Relaxed surfaces of ScSbTl2Se4 (R-3m)

Miller indices refer to the conventional cell with roughly a = 4.1 Å, c = 44.8 Å. A slab's termination, or an adsorbate's site, needn't be the most stable one. Unless it was free, the lattice is the bulk crystal's, which may come from another functional.

A (0001) slab (2 Sb, 2 Sc, 8 Se and 4 Tl atoms), relaxed in r2SCAN+rVV10 with the first 6 atoms held:
16
Lattice="4.0391 0 0 0 6.996 0 0 0 30.1861" pbc="T T F"
Se 0 0 12.993
Se 2.02 3.498 12.993
Tl 2.02 1.166 15.224
Tl 0 4.664 15.224
Se 0 2.332 17.521
Se 2.02 5.83 17.521
Tl 0 6.992 7.794
Se 0 4.639 9.643
Se 2.02 1.199 9.671
Sb 2.02 5.799 11.194
Sb 0 2.276 11.455
Sc 2.02 3.513 18.997
Sc 0 6.979 18.969
Se 0 4.669 20.432
Se 2.02 1.17 20.455
Tl 0 2.4 22.362

A (01-18) slab (4 Sb, 4 Sc, 16 Se and 8 Tl atoms), relaxed in r2SCAN+rVV10 with the first 16 atoms held:
32
Lattice="4.0391 0 0 0 17.9074 0 0 0 24.328" pbc="T T F"
Se 2.02 12.472 10.436
Se 2.02 3.686 10.538
Tl 0 15.04 10.637
Sb 0 1.665 10.671
Tl 0 6.198 10.705
Sc 0 10.619 10.671
Se 2.02 17.552 10.804
Se 2.02 8.766 10.906
Se 0 10.65 13.422
Se 0 1.864 13.524
Tl 2.02 13.218 13.623
Tl 2.02 4.376 13.691
Sc 2.02 8.797 13.657
Sb 2.02 17.751 13.657
Se 0 15.73 13.79
Se 0 6.944 13.892
Se 0 14.287 7.562
Tl 2.02 17.005 7.624
Se 0 5.654 7.713
Tl 2.02 8.169 7.677
Se 0 1.615 7.918
Sb 2.02 3.723 7.853
Se 0 10.662 7.918
Sc 2.02 12.548 7.912
Sc 0 6.868 16.416
Se 2.02 8.754 16.41
Se 2.02 17.801 16.41
Sb 0 15.693 16.475
Se 2.02 13.762 16.615
Tl 0 2.411 16.704
Tl 0 11.247 16.651
Se 2.02 5.129 16.766

A (0001) slab (1 Sb, 1 Sc, 4 Se and 2 Tl atoms), relaxed in r2SCAN+rVV10 with the first 3 atoms held:
8
Lattice="4.0391 0 0 -2.0196 3.498 0 0 0 27.955" pbc="T T F"
Tl 0 0 12.993
Se 2.02 1.166 15.289
Sc 0 2.332 16.749
Se 0 0 7.653
Sb 2.02 1.166 9.192
Se 0 2.332 10.988
Se 0 0 18.312
Tl 2.02 1.166 20.399

A (0 1 -1 11) slab (8 Sb, 8 Sc, 32 Se and 16 Tl atoms), relaxed in r2SCAN+rVV10 with the first 22 atoms held:
64
Lattice="8.0782 0 0 2.0196 19.9542 0 0 0 25.6187" pbc="T T F"
Sb 4.039 8.572 10.842
Sb 8.078 8.572 10.842
Se 2.02 10.589 11.013
Se 6.059 10.589 11.013
Tl 4.039 13.048 11.554
Tl 8.078 13.048 11.554
Se 2.02 15.557 12.137
Se 6.059 15.557 12.137
Sc 4.039 17.424 12.181
Sc 8.078 17.424 12.181
Se 2.02 19.292 12.226
Se 6.059 19.292 12.226
Tl 2.02 1.847 12.809
Tl 6.059 1.847 12.809
Se 4.039 4.305 13.35
Se 8.078 4.305 13.35
Sb 2.02 6.323 13.521
Sb 6.059 6.323 13.521
Se 4.039 8.341 13.692
Se 8.078 8.341 13.692
Tl 2.02 10.8 14.233
Tl 6.059 10.8 14.233
Tl 6.064 6.71 7.642
Se 4.065 8.874 8.116
Se 8.056 8.872 8.117
Sb 6.059 10.766 8.326
Sb 2.021 11.233 8.379
Se 4.023 12.957 8.46
Se 8.097 12.962 8.473
Tl 2.022 15.381 8.776
Tl 6.059 15.415 8.909
Se 2.018 1.466 9.393
Se 6.059 1.476 9.406
Se 4.051 17.824 9.475
Se 8.067 17.829 9.453
Sc 2.016 19.659 9.708
Sc 6.063 19.665 9.698
Tl 8.087 3.858 9.894
Tl 4.02 3.901 9.972
Se 2.021 6.548 10.702
Se 6.058 6.49 10.705
Se 4.045 13.398 14.636
Se 8.078 13.397 14.662
Sc 2.004 15.27 14.846
Sc 6.083 15.279 14.857
Se 4.035 17.108 14.899
Se 8.089 17.118 14.877
Tl 6.092 19.5 15.561
Se 6.124 1.841 15.88
Se 1.965 1.85 15.882
Sb 8.089 3.65 15.979
Sb 4.028 4.147 16.056
Se 6.025 5.952 16.307
Tl 1.979 19.507 16.261
Se 2.056 5.927 16.353
Tl 4.033 8.388 16.892
Tl 8.086 8.623 16.941
Sc 4.042 12.942 17.137
Sc 8.082 12.941 17.171
Se 6.087 11.147 17.309
Se 1.999 11.153 17.318
Se 2.049 14.771 17.522
Se 6.039 14.765 17.525
Tl 4.039 16.956 18.003

A (01-12) slab (6 Sb, 6 Sc, 24 Se and 12 Tl atoms), relaxed in r2SCAN+rVV10:
48
Lattice="8.0782 0 0 0 15.463 0 0 0 25.2937" pbc="T T F"
Tl 8.044 2.635 7.25
Tl 1.698 10.846 7.379
Se 3.727 8.907 8.049
Se 7.96 8.324 8.051
Se 1.978 0.699 8.525
Se 6.081 0.754 8.586
Sb 2.048 7.095 8.9
Sb 6.173 6.492 9.084
Sc 8.064 14.709 9.547
Se 8.011 4.775 9.614
Sc 4.042 14.788 9.553
Se 2.059 12.903 10.06
Se 6.019 12.964 10.072
Se 4.019 4.797 10.452
Tl 7.964 10.4 10.603
Tl 4.15 10.369 10.681
Tl 1.923 2.54 11.008
Tl 6.157 2.618 11.076
Se 6.123 7.754 11.406
Se 1.946 7.931 11.436
Se 0.008 0.07 11.966
Se 4.019 0.195 11.973
Sb 0.032 6.178 12.625
Sc 2.02 13.88 12.647
Sc 6.059 13.88 12.647
Sb 4.007 6.12 12.669
Se 0.02 12.103 13.321
Se 4.031 12.228 13.328
Se 2.093 4.367 13.857
Se 5.995 4.543 13.887
Tl 5.96 9.68 14.218
Tl 2.116 9.758 14.286
Tl 7.968 1.929 14.613
Tl 4.153 1.898 14.69
Se 0.02 7.501 14.841
Se 6.098 14.797 15.221
Se 1.98 14.858 15.233
Se 4.106 7.523 15.68
Sc 8.075 12.973 15.74
Sc 4.053 13.051 15.747
Sb 5.944 5.806 16.21
Sb 1.991 5.202 16.394
Se 6.036 11.544 16.708
Se 2.061 11.598 16.769
Se 0.312 3.391 17.245
Se 4.157 3.974 17.243
Tl 2.342 1.452 17.915
Tl 4.073 9.662 18.044
